Relaxed surfaces of Fe14Ni5Ge10 (Amm2)

Miller indices refer to the conventional cell with roughly a = 5.0 Å, b = 20.3 Å, c = 7.0 Å. A slab's termination, or an adsorbate's site, needn't be the most stable one. Unless it was free, the lattice is the bulk crystal's, which may come from another functional.

A (010) slab (14 Fe, 10 Ge and 5 Ni atoms, net moment 16.7 μB), relaxed in r2SCAN:
29
Lattice="5.0698 0 0 0 7.0714 0 0 0 22.4402" pbc="T T F"
Ge 0 2.106 6.959
Fe 2.535 2.386 7.033
Ni 0 4.534 7.127
Ge 2.535 4.853 7.081
Fe 1.284 7.027 7.425
Fe 3.786 7.027 7.425
Fe 1.264 3.567 9.134
Fe 3.806 3.567 9.134
Ge 0 5.876 9.156
Ni 0 1.277 9.3
Ge 2.535 1.345 9.277
Fe 2.535 5.925 9.506
Fe 1.274 0.111 11.22
Fe 3.796 0.111 11.22
Ge 0 2.53 11.22
Ge 2.535 4.209 11.22
Ni 0 4.831 11.22
Fe 2.535 5.925 12.934
Ni 0 1.277 13.14
Ge 2.535 1.345 13.164
Fe 1.264 3.567 13.306
Fe 3.806 3.567 13.306
Ge 0 5.876 13.285
Fe 1.284 7.027 15.015
Fe 3.786 7.027 15.015
Ni 0 4.534 15.313
Fe 2.535 2.386 15.408
Ge 2.535 4.853 15.359
Ge 0 2.106 15.482

A (010) slab with H added as an adsorbate (28 Fe, 20 Ge, 1 H and 10 Ni atoms, net moment 33.5 μB), relaxed in r2SCAN with the first 34 atoms held:
59
Lattice="5.0698 7.0714 0 -5.0698 7.0714 0 0 0 22.4402" pbc="T T F"
Ge 0 2.106 5.709
Ge 0 9.177 5.709
Ge -2.535 4.853 5.831
Ge 2.535 4.853 5.831
Fe -2.535 9.457 5.783
Fe 2.535 9.457 5.783
Ni 0 4.534 5.877
Ni 0 11.605 5.877
Fe -3.786 7.027 6.175
Fe -1.284 7.027 6.175
Fe 1.284 7.027 6.175
Fe 3.786 7.027 6.175
Fe -1.264 3.567 7.884
Fe 1.264 3.567 7.884
Ge 0 5.876 7.906
Fe -1.264 10.638 7.884
Fe 1.264 10.638 7.884
Ge 0 12.947 7.906
Ge -2.535 8.416 8.027
Ge 2.535 8.416 8.027
Ni 0 1.277 8.05
Ni 0 8.349 8.05
Fe -2.535 5.925 8.256
Fe 2.535 5.925 8.256
Ge 0 2.53 9.97
Ge -2.535 4.209 9.97
Ge 2.535 4.209 9.97
Ni 0 4.831 9.97
Fe -3.796 7.182 9.97
Fe -1.274 7.182 9.97
Fe 1.274 7.182 9.97
Fe 3.796 7.182 9.97
Ge 0 9.602 9.97
Ni 0 11.903 9.97
Fe -2.548 5.939 11.705
Fe 2.548 5.939 11.705
Ni 0 1.26 11.899
Ge -2.538 8.423 11.917
Ni 0 8.371 11.898
Ge 2.538 8.424 11.917
Fe -1.264 3.567 12.038
Fe 1.263 3.567 12.038
Ge 0 5.894 12.021
Ge 0 12.96 11.994
Fe -1.264 10.66 12.073
Fe 1.263 10.66 12.073
Fe -3.794 7.002 13.809
Fe -1.284 7.044 13.756
Fe 1.283 7.045 13.756
Fe 3.792 7.002 13.808
Ni -0.001 4.56 14.047
Ge -2.467 4.839 14.09
Ge 2.465 4.839 14.09
Fe 2.531 9.459 14.15
Ni -0.001 11.679 14.099
Ge -0.002 2.147 14.189
Ge -0.002 9.211 14.234
Fe -2.536 9.459 14.15
H -0.001 13.193 14.793

A (010) slab with H added as an adsorbate (28 Fe, 20 Ge, 1 H and 10 Ni atoms, net moment 33.5 μB), relaxed in r2SCAN with the first 34 atoms held:
59
Lattice="5.0698 7.0714 0 -5.0698 7.0714 0 0 0 22.4402" pbc="T T F"
Ge 0 2.106 5.709
Ge 0 9.177 5.709
Ge -2.535 4.853 5.831
Ge 2.535 4.853 5.831
Fe -2.535 9.457 5.783
Fe 2.535 9.457 5.783
Ni 0 4.534 5.877
Ni 0 11.605 5.877
Fe -3.786 7.027 6.175
Fe -1.284 7.027 6.175
Fe 1.284 7.027 6.175
Fe 3.786 7.027 6.175
Fe -1.264 3.567 7.884
Fe 1.264 3.567 7.884
Ge 0 5.876 7.906
Fe -1.264 10.638 7.884
Fe 1.264 10.638 7.884
Ge 0 12.947 7.906
Ge -2.535 8.416 8.027
Ge 2.535 8.416 8.027
Ni 0 1.277 8.05
Ni 0 8.349 8.05
Fe -2.535 5.925 8.256
Fe 2.535 5.925 8.256
Ge 0 2.53 9.97
Ge -2.535 4.209 9.97
Ge 2.535 4.209 9.97
Ni 0 4.831 9.97
Fe -3.796 7.182 9.97
Fe -1.274 7.182 9.97
Fe 1.274 7.182 9.97
Fe 3.796 7.182 9.97
Ge 0 9.602 9.97
Ni 0 11.903 9.97
Fe 2.535 5.936 11.707
Fe -2.535 5.961 11.689
Ge -2.535 8.455 11.825
Ni 0.04 1.26 11.888
Ni -0.04 8.331 11.888
Ge 2.535 8.429 11.902
Fe -1.266 3.568 12.033
Ge -0.023 5.886 12.035
Fe 1.266 10.639 12.033
Ge 0.023 12.957 12.035
Fe 1.264 3.58 12.073
Fe -1.264 10.652 12.073
Fe 1.296 7.022 13.755
Fe 3.774 7.022 13.755
Fe -3.77 7.089 13.834
Fe -1.3 7.089 13.834
Ni -0.023 4.595 14.06
Ge 2.535 4.818 14.117
Ge -2.535 4.86 14.075
Fe -2.535 9.347 14.129
Fe 2.535 9.494 14.122
Ni 0.023 11.666 14.06
Ge -0.064 2.172 14.157
Ge 0.064 9.244 14.157
H -2.535 7.786 14.92

A (010) slab with S added as an adsorbate (28 Fe, 20 Ge, 10 Ni and 1 S atoms, net moment 33.8 μB), relaxed in r2SCAN with the first 34 atoms held:
59
Lattice="5.0698 7.0714 0 -5.0698 7.0714 0 0 0 22.4402" pbc="T T F"
Ge 0 2.106 5.709
Ge 0 9.177 5.709
Ge -2.535 4.853 5.831
Ge 2.535 4.853 5.831
Fe -2.535 9.457 5.783
Fe 2.535 9.457 5.783
Ni 0 4.534 5.877
Ni 0 11.605 5.877
Fe -3.786 7.027 6.175
Fe -1.284 7.027 6.175
Fe 1.284 7.027 6.175
Fe 3.786 7.027 6.175
Fe -1.264 3.567 7.884
Fe 1.264 3.567 7.884
Ge 0 5.876 7.906
Fe -1.264 10.638 7.884
Fe 1.264 10.638 7.884
Ge 0 12.947 7.906
Ge -2.535 8.416 8.027
Ge 2.535 8.416 8.027
Ni 0 1.277 8.05
Ni 0 8.349 8.05
Fe -2.535 5.925 8.256
Fe 2.535 5.925 8.256
Ge 0 2.53 9.97
Ge -2.535 4.209 9.97
Ge 2.535 4.209 9.97
Ni 0 4.831 9.97
Fe -3.796 7.182 9.97
Fe -1.274 7.182 9.97
Fe 1.274 7.182 9.97
Fe 3.796 7.182 9.97
Ge 0 9.602 9.97
Ni 0 11.903 9.97
Fe -2.503 5.939 11.674
Fe 2.559 5.978 11.675
Ni -0.057 1.226 11.883
Ni 0.06 8.31 11.887
Ge -2.552 8.435 11.877
Ge 2.526 8.441 11.913
Fe 1.24 3.562 11.995
Ge 0.055 5.883 12.046
Fe -1.301 10.617 12.007
Fe -1.302 3.552 12.08
Fe 1.248 10.636 12.065
Ge 0.015 12.951 12.063
Fe -1.376 7.006 13.695
Fe 3.737 7.006 13.896
Fe -3.833 7.133 13.854
Ge 2.522 4.797 14.013
Fe 1.215 7.106 13.963
Ge -0.127 2.256 14.069
Ni 0 4.645 14.059
Ge -2.568 4.888 14.124
Ge -0.237 9.288 14.081
Fe -2.753 9.432 14.118
Ni 0.013 11.674 14.062
Fe 2.294 9.484 14.244
S 2.502 7.756 15.678

A (010) slab with S added as an adsorbate (28 Fe, 20 Ge, 10 Ni and 1 S atoms, net moment 33.9 μB), relaxed in r2SCAN with the first 34 atoms held:
59
Lattice="5.0698 7.0714 0 -5.0698 7.0714 0 0 0 22.4402" pbc="T T F"
Ge 0 2.106 5.709
Ge 0 9.177 5.709
Ge -2.535 4.853 5.831
Ge 2.535 4.853 5.831
Fe -2.535 9.457 5.783
Fe 2.535 9.457 5.783
Ni 0 4.534 5.877
Ni 0 11.605 5.877
Fe -3.786 7.027 6.175
Fe -1.284 7.027 6.175
Fe 1.284 7.027 6.175
Fe 3.786 7.027 6.175
Fe -1.264 3.567 7.884
Fe 1.264 3.567 7.884
Ge 0 5.876 7.906
Fe -1.264 10.638 7.884
Fe 1.264 10.638 7.884
Ge 0 12.947 7.906
Ge -2.535 8.416 8.027
Ge 2.535 8.416 8.027
Ni 0 1.277 8.05
Ni 0 8.349 8.05
Fe -2.535 5.925 8.256
Fe 2.535 5.925 8.256
Ge 0 2.53 9.97
Ge -2.535 4.209 9.97
Ge 2.535 4.209 9.97
Ni 0 4.831 9.97
Fe -3.796 7.182 9.97
Fe -1.274 7.182 9.97
Fe 1.274 7.182 9.97
Fe 3.796 7.182 9.97
Ge 0 9.602 9.97
Ni 0 11.903 9.97
Fe -2.562 5.935 11.677
Fe 2.562 5.935 11.677
Ni 0 1.244 11.898
Ni 0 8.342 11.884
Ge -2.535 8.411 11.935
Ge 2.535 8.411 11.935
Fe -1.268 3.551 12.013
Fe 1.268 3.551 12.013
Ge 0 5.883 12.008
Fe -1.257 10.646 12.08
Fe 1.257 10.646 12.08
Ge 0 12.964 12.056
Fe -1.276 7.027 13.771
Fe 1.276 7.027 13.771
Fe -3.739 7.09 13.903
Fe 3.739 7.09 13.903
Ni 0 4.643 14.033
Ge -2.46 4.825 14.05
Ge 2.46 4.825 14.05
Ge 0 2.263 14.121
Ni 0 11.618 14.145
Ge 0 9.185 14.218
Fe -2.577 9.442 14.171
Fe 2.577 9.442 14.171
S 0 13.325 15.544

A (010) slab (28 Fe, 20 Ge and 10 Ni atoms, net moment 33.2 μB), relaxed in r2SCAN with the first 34 atoms held:
58
Lattice="5.0698 7.0714 0 -5.0698 7.0714 0 0 0 22.4402" pbc="T T F"
Ge 0 2.106 5.709
Ge 0 9.177 5.709
Ge -2.535 4.853 5.831
Ge 2.535 4.853 5.831
Fe -2.535 9.457 5.783
Fe 2.535 9.457 5.783
Ni 0 4.534 5.877
Ni 0 11.605 5.877
Fe -3.786 7.027 6.175
Fe -1.284 7.027 6.175
Fe 1.284 7.027 6.175
Fe 3.786 7.027 6.175
Fe -1.264 3.567 7.884
Fe 1.264 3.567 7.884
Ge 0 5.876 7.906
Fe -1.264 10.638 7.884
Fe 1.264 10.638 7.884
Ge 0 12.947 7.906
Ge -2.535 8.416 8.027
Ge 2.535 8.416 8.027
Ni 0 1.277 8.05
Ni 0 8.349 8.05
Fe -2.535 5.925 8.256
Fe 2.535 5.925 8.256
Ge 0 2.53 9.97
Ge -2.535 4.209 9.97
Ge 2.535 4.209 9.97
Ni 0 4.831 9.97
Fe -3.796 7.182 9.97
Fe -1.274 7.182 9.97
Fe 1.274 7.182 9.97
Fe 3.796 7.182 9.97
Ge 0 9.602 9.97
Ni 0 11.903 9.97
Fe -2.5 5.919 11.671
Fe 2.568 5.919 11.671
Ni 0.009 1.276 11.89
Ni 0.009 8.348 11.891
Ge -2.538 8.413 11.913
Ge 2.531 8.412 11.911
Fe 1.241 3.57 12.045
Ge 0.047 5.88 12.047
Fe 1.242 10.642 12.047
Ge 0.042 12.951 12.047
Fe -1.294 3.561 12.067
Fe -1.294 10.632 12.067
Fe -1.361 6.967 13.706
Fe 3.708 6.973 13.709
Fe -3.812 7.083 13.827
Fe 1.259 7.085 13.832
Ni -0.018 4.501 14.06
Ge -2.575 4.835 14.104
Ge 2.495 4.838 14.105
Ni -0.02 11.574 14.061
Ge -0.172 2.086 14.232
Ge -0.178 9.156 14.232
Fe -2.75 9.426 14.166
Fe 2.316 9.419 14.165
